Relaxed structures: Fm-3m Ag(111) on P43212 SiO2(001)

15 cells of Ag(111) on 2 of SiO2(001), with [31-4] along [110]; the film is strained by +4.2% and +0.2% in the plane and −1.5% along its normal. The learned potential PET-MAD placed the film on the substrate, for up to three pairs of terminations. DFT then relaxed up to 6 Å on each side of the interface, with the rest of the substrate held and the rest of the film rigid, and the same atoms of each slab alone.

The strained slab of Fm-3m Ag(111) alone (Ag75), relaxed in r2SCAN+rVV10:
75
Lattice="7.5179 7.5179 0 -7.5179 7.5179 0 0 0 22.4" pbc="T T F"
Ag -0.482 2.054 6.638
Ag -1.985 4.561 6.638
Ag 1.022 4.56 6.638
Ag 4.029 4.56 6.638
Ag -6.496 7.067 6.638
Ag -3.487 7.068 6.638
Ag -0.482 7.066 6.638
Ag 2.527 7.066 6.638
Ag 5.533 7.065 6.638
Ag -4.992 9.572 6.638
Ag -1.984 9.573 6.638
Ag 1.024 9.572 6.638
Ag 4.03 9.572 6.638
Ag -0.481 12.079 6.638
Ag 2.527 12.079 6.64
Ag -1.984 2.845 8.92
Ag 1.023 2.844 8.92
Ag -3.487 5.351 8.92
Ag -0.48 5.351 8.92
Ag 2.527 5.35 8.92
Ag -4.991 7.856 8.92
Ag -1.983 7.856 8.92
Ag 1.024 7.856 8.919
Ag 4.03 7.856 8.92
Ag 7.037 7.856 8.92
Ag -3.488 10.362 8.92
Ag -0.48 10.362 8.92
Ag 2.527 10.362 8.92
Ag -1.984 12.868 8.92
Ag 1.023 12.869 8.92
Ag 1.023 1.131 11.203
Ag -3.487 3.636 11.203
Ag -0.48 3.636 11.203
Ag 2.527 3.637 11.203
Ag -4.991 6.143 11.203
Ag -1.984 6.143 11.203
Ag 1.023 6.143 11.203
Ag 4.03 6.143 11.203
Ag -3.487 8.649 11.203
Ag -0.48 8.649 11.203
Ag 2.527 8.649 11.203
Ag 5.534 8.649 11.203
Ag -1.984 11.154 11.203
Ag 1.023 11.154 11.203
Ag -0.48 13.66 11.203
Ag -0.481 1.923 13.502
Ag -1.984 4.429 13.502
Ag 1.023 4.429 13.502
Ag 4.03 4.429 13.502
Ag -6.495 6.935 13.502
Ag -3.488 6.935 13.502
Ag -0.481 6.935 13.502
Ag 2.526 6.935 13.502
Ag 5.533 6.935 13.502
Ag -4.992 9.441 13.502
Ag -1.984 9.441 13.502
Ag 1.023 9.441 13.502
Ag 4.03 9.441 13.502
Ag -0.481 11.947 13.502
Ag 2.526 11.947 13.502
Ag -1.984 2.716 15.812
Ag 1.023 2.716 15.812
Ag -3.488 5.222 15.812
Ag -0.48 5.222 15.812
Ag 2.527 5.222 15.812
Ag -4.991 7.728 15.812
Ag -1.984 7.728 15.812
Ag 1.023 7.728 15.812
Ag 4.03 7.728 15.812
Ag 7.038 7.728 15.812
Ag -3.487 10.234 15.812
Ag -0.48 10.234 15.812
Ag 2.527 10.234 15.812
Ag -1.984 12.74 15.812
Ag 1.023 12.74 15.812

The interface (Ag75O108Si54), relaxed in r2SCAN+rVV10:
237
Lattice="7.5179 7.5179 0 -7.5179 7.5179 0 0 0 43.2" pbc="T T F"
O -2.156 2.46 6.811
O -2.156 9.978 6.811
O -6.11 6.568 7.117
O -3.191 6.55 7.132
O 1.408 6.568 7.117
O 4.327 6.55 7.132
Si -4.511 6.715 7.885
Si 0.092 6.738 7.938
Si 3.007 6.715 7.885
Si 0.092 14.256 7.938
Si -1.315 2.048 7.987
Si -1.315 9.566 7.987
O -0.519 0.648 8.215
O -0.519 8.166 8.215
O -4.811 8.188 8.579
O 2.707 8.188 8.579
O -0.588 5.551 8.694
O -0.588 13.069 8.694
O -4.839 5.613 9.09
O 2.679 5.613 9.09
O -0.892 2.971 9.231
O -0.892 10.489 9.231
O 2.98 3.033 9.676
O 2.98 10.551 9.676
Si -1.074 4.473 9.834
Si -1.074 11.991 9.834
Si -4.643 8.968 9.959
Si 2.875 8.968 9.959
Si -4.207 4.554 10.108
Si 3.311 4.554 10.108
O -2.593 4.738 10.265
O -2.593 12.256 10.265
O -3.285 8.482 10.711
O 4.233 8.482 10.711
O -5.935 8.623 10.868
O 1.582 8.623 10.868
O -0.058 4.637 11.059
O -0.058 12.155 11.059
O 2.582 4.826 11.536
O 2.582 12.344 11.536
O -0.881 8.379 11.652
O 6.636 8.379 11.652
Si 1.095 5.084 12.116
Si -6.863 8.167 12.095
Si 0.655 8.167 12.095
Si -2.435 8.417 12.08
Si 5.082 8.417 12.08
Si 1.095 12.602 12.116
O 0.88 6.628 12.517
O 0.88 14.146 12.517
O -2.817 7.082 12.894
O 4.701 7.082 12.894
O -2.735 9.73 12.969
O 4.783 9.73 12.969
O 1.024 1.547 13.364
O 0.942 4.195 13.438
O 1.024 9.065 13.364
O 0.942 11.713 13.438
O -2.878 4.649 13.816
O 4.639 4.649 13.816
Si -3.117 3.117 14.241
Si -2.858 6.199 14.231
Si 4.659 6.199 14.231
Si -3.117 10.635 14.241
Si 1.319 2.858 14.25
Si 1.319 10.376 14.25
O 2.869 2.878 14.666
O 2.869 10.396 14.666
O -4.195 6.575 15.043
O 3.323 6.575 15.043
O -1.547 6.494 15.117
O 5.971 6.494 15.117
O -2.212 2.735 15.512
O -2.212 10.253 15.512
O 0.436 2.817 15.587
O 0.436 10.334 15.587
O -6.628 6.638 15.964
O 0.89 6.638 15.964
Si -0.901 2.44 16.399
Si -5.078 6.617 16.38
Si 2.44 6.617 16.38
Si -0.642 6.876 16.389
Si 6.876 6.876 16.389
Si -0.9 9.958 16.399
O -0.88 0.89 16.814
O -0.88 8.408 16.814
O -4.701 7.954 17.191
O 2.817 7.954 17.191
O -4.783 5.306 17.266
O 2.735 5.306 17.266
O -0.942 3.323 17.736
O -1.024 5.971 17.661
O -0.942 10.841 17.736
O -1.024 13.489 17.661
O -4.639 10.387 18.113
O 2.879 10.387 18.113
Si -4.401 4.401 18.538
Si 3.117 4.401 18.538
Si -1.319 4.659 18.548
Si -4.659 8.837 18.529
Si 2.858 8.837 18.529
Si -1.319 12.177 18.548
O -2.869 4.639 18.963
O -2.869 12.157 18.963
O -3.323 8.46 19.34
O 4.195 8.46 19.34
O -5.971 8.542 19.415
O 1.547 8.542 19.415
O 2.212 4.783 19.81
O 2.212 12.301 19.81
O -0.436 4.701 19.885
O -0.436 12.219 19.885
O -0.89 8.398 20.262
O 6.628 8.398 20.262
Si 0.64 0.705 20.682
Si 0.905 5.128 20.693
Si 0.641 8.227 20.681
Si -2.43 8.646 20.667
Si 5.086 8.641 20.657
Si 0.906 12.649 20.679
O -6.669 6.673 21.055
O 0.872 6.688 21.101
O 4.805 10.162 21.09
O -2.643 10.162 21.202
O -2.892 7.579 21.771
O 4.655 7.636 21.841
O 1.056 9.348 21.761
O 1.069 1.677 21.873
O -3.357 5.006 21.959
O 1.06 4.338 22.108
O 4.232 5.075 22.104
O 1.095 12.004 22.254
Si -3.07 3.489 22.41
Si -3.057 11.04 22.499
Si 1.48 2.916 22.813
Si -3.387 6.415 22.755
Si 4.198 6.497 22.88
Si 1.489 10.432 22.867
O -4.934 6.735 23.133
O -4.447 10.437 23.088
O 3.082 10.392 23.074
O 2.636 6.817 23.291
O -1.793 3.433 23.355
O -1.846 11.032 23.553
Si 1.425 13.336 23.777
O 0.053 14.154 23.812
O 0.105 6.557 24.041
O -2.5 6.239 24.082
O 0.585 10.139 24.141
O 0.658 2.813 24.18
Si 1.591 6.083 24.249
O 5.053 6.453 24.238
O -1.497 8.547 24.161
Si -1.003 10.038 24.518
Si -0.934 2.769 24.553
O 6.16 8.723 24.58
Si -1.299 7.061 24.84
Si 6.41 7.136 24.906
O 1.843 12.365 24.902
O 2.066 5.103 25.336
O -1.196 3.578 25.891
O -1.211 10.38 26.052
Ag 1.769 12.055 27.172
Ag 0.152 14.567 27.172
Ag -2.839 4.549 27.269
Ag 0.355 4.529 27.328
Ag 3.288 4.487 27.311
Ag -4.304 7.01 27.295
Ag -1.24 7.012 27.268
Ag 4.74 7.044 27.31
Ag -2.903 9.446 27.333
Ag -1.271 12.211 27.328
Ag 1.745 1.942 27.351
Ag 1.817 7.031 27.354
Ag 0.425 9.455 27.375
Ag 3.268 9.507 27.355
Ag -1.299 1.95 27.504
Ag -5.825 6.224 29.526
Ag 0.262 1.202 29.634
Ag 1.753 3.728 29.604
Ag -1.255 3.764 29.611
Ag -2.74 6.24 29.576
Ag 0.233 6.236 29.591
Ag 3.282 6.199 29.606
Ag -4.257 8.717 29.621
Ag -1.25 8.729 29.597
Ag 1.758 8.726 29.643
Ag -2.733 11.234 29.58
Ag 0.255 11.259 29.561
Ag 3.23 11.298 29.558
Ag -1.249 13.751 29.625
Ag 4.732 8.737 29.662
Ag -2.758 2.93 31.896
Ag 0.249 2.93 31.896
Ag -4.262 5.436 31.896
Ag -1.255 5.436 31.896
Ag 1.752 5.436 31.896
Ag 4.76 5.436 31.896
Ag -5.765 7.942 31.896
Ag -2.758 7.942 31.896
Ag 0.249 7.942 31.896
Ag 3.256 7.942 31.896
Ag 6.263 7.942 31.896
Ag -4.262 10.448 31.896
Ag -1.255 10.448 31.896
Ag 1.752 10.448 31.896
Ag 0.249 12.954 31.896
Ag -1.255 2.137 34.195
Ag 1.752 2.137 34.195
Ag -2.759 4.643 34.195
Ag 0.248 4.643 34.195
Ag 3.256 4.643 34.195
Ag -4.262 7.149 34.195
Ag -1.255 7.149 34.195
Ag 1.752 7.149 34.195
Ag 4.759 7.149 34.195
Ag -2.759 9.655 34.195
Ag 0.248 9.655 34.195
Ag 3.255 9.655 34.195
Ag -1.255 12.161 34.195
Ag 1.752 12.161 34.195
Ag 0.248 14.667 34.195
Ag 0.249 1.345 36.505
Ag -1.255 3.851 36.505
Ag 1.753 3.851 36.505
Ag -5.765 6.357 36.505
Ag -2.758 6.357 36.505
Ag 0.249 6.357 36.505
Ag 3.256 6.357 36.505
Ag 6.263 6.357 36.505
Ag -4.262 8.863 36.505
Ag -1.255 8.863 36.505
Ag 1.752 8.863 36.505
Ag 4.76 8.863 36.505
Ag -2.758 11.368 36.505
Ag 0.249 11.369 36.505
Ag 3.256 11.368 36.505
